Relaxed surfaces of CuPS (Pnma)

Miller indices refer to the conventional cell with roughly a = 11.1 Å, b = 3.6 Å, c = 5.3 Å. A slab's termination, or an adsorbate's site, needn't be the most stable one. Unless it was free, the lattice is the bulk crystal's, which may come from another functional.

A (100) slab with O added as an adsorbate (Cu8OP8S8), relaxed in RPBE with the first 16 atoms held:
25
Lattice="3.6437 5.3854 0 -3.6437 5.3854 0 0 0 23.4326" pbc="T T F"
S 0.911 1.628 5.746
S 0.911 7.014 5.746
Cu -0.911 2.937 6.236
Cu -0.911 8.322 6.236
P -0.911 4.716 7.569
P 2.733 4.716 7.569
P -2.733 6.204 7.709
P 0.911 6.204 7.709
Cu 0.911 2.28 9.435
Cu 0.911 7.666 9.435
S -0.911 3.781 9.494
S -0.911 9.166 9.494
S -2.733 6.473 11.438
S 0.911 6.473 11.438
Cu -0.911 4.973 11.498
Cu 2.733 4.973 11.498
P 0.911 2.195 13.22
P -0.967 3.533 13.236
P -0.855 8.919 13.236
P 0.911 7.376 13.376
O 0.911 1.403 14.514
Cu 0.911 5.59 14.707
Cu -2.733 4.909 15.187
S -0.742 4.081 15.279
S 2.564 4.081 15.279

A (100) slab with O added as an adsorbate (Cu8OP8S8), relaxed in RPBE with the first 16 atoms held:
25
Lattice="3.6437 5.3854 0 -3.6437 5.3854 0 0 0 23.4326" pbc="T T F"
S 0.911 1.628 5.746
S 0.911 7.014 5.746
Cu -0.911 2.937 6.236
Cu -0.911 8.322 6.236
P -0.911 4.716 7.569
P 2.733 4.716 7.569
P -2.733 6.204 7.709
P 0.911 6.204 7.709
Cu 0.911 2.28 9.435
Cu 0.911 7.666 9.435
S -0.911 3.781 9.494
S -0.911 9.166 9.494
S -2.733 6.473 11.438
S 0.911 6.473 11.438
Cu -0.911 4.973 11.498
Cu 2.733 4.973 11.498
P -1 8.869 13.169
P -2.438 7.107 13.393
P 0.757 7.483 13.377
P -1.187 3.73 13.51
O -0.184 2.436 13.831
Cu 0.734 5.718 14.737
Cu -2.872 5.419 14.871
S 2.507 4.284 15.141
S -1.007 4.431 15.525

A (100) slab with CO added as an adsorbate (CCu8OP8S8), relaxed in RPBE with the first 16 atoms held:
26
Lattice="3.6437 5.3854 0 -3.6437 5.3854 0 0 0 23.4326" pbc="T T F"
S 0.911 1.628 5.746
S 0.911 7.014 5.746
Cu -0.911 2.937 6.236
Cu -0.911 8.322 6.236
P -0.911 4.716 7.569
P 2.733 4.716 7.569
P -2.733 6.204 7.709
P 0.911 6.204 7.709
Cu 0.911 2.28 9.435
Cu 0.911 7.666 9.435
S -0.911 3.781 9.494
S -0.911 9.166 9.494
S -2.733 6.473 11.438
S 0.911 6.473 11.438
Cu -0.911 4.973 11.498
Cu 2.733 4.973 11.498
P -0.912 3.513 13.211
P -0.911 8.898 13.211
P 0.91 2.015 13.368
P 0.911 7.413 13.36
Cu 0.912 5.619 14.676
S -0.938 4.357 15.151
S 2.758 4.356 15.153
Cu -2.736 5.921 15.174
C -2.733 6.724 16.864
O 0.91 1.814 17.909
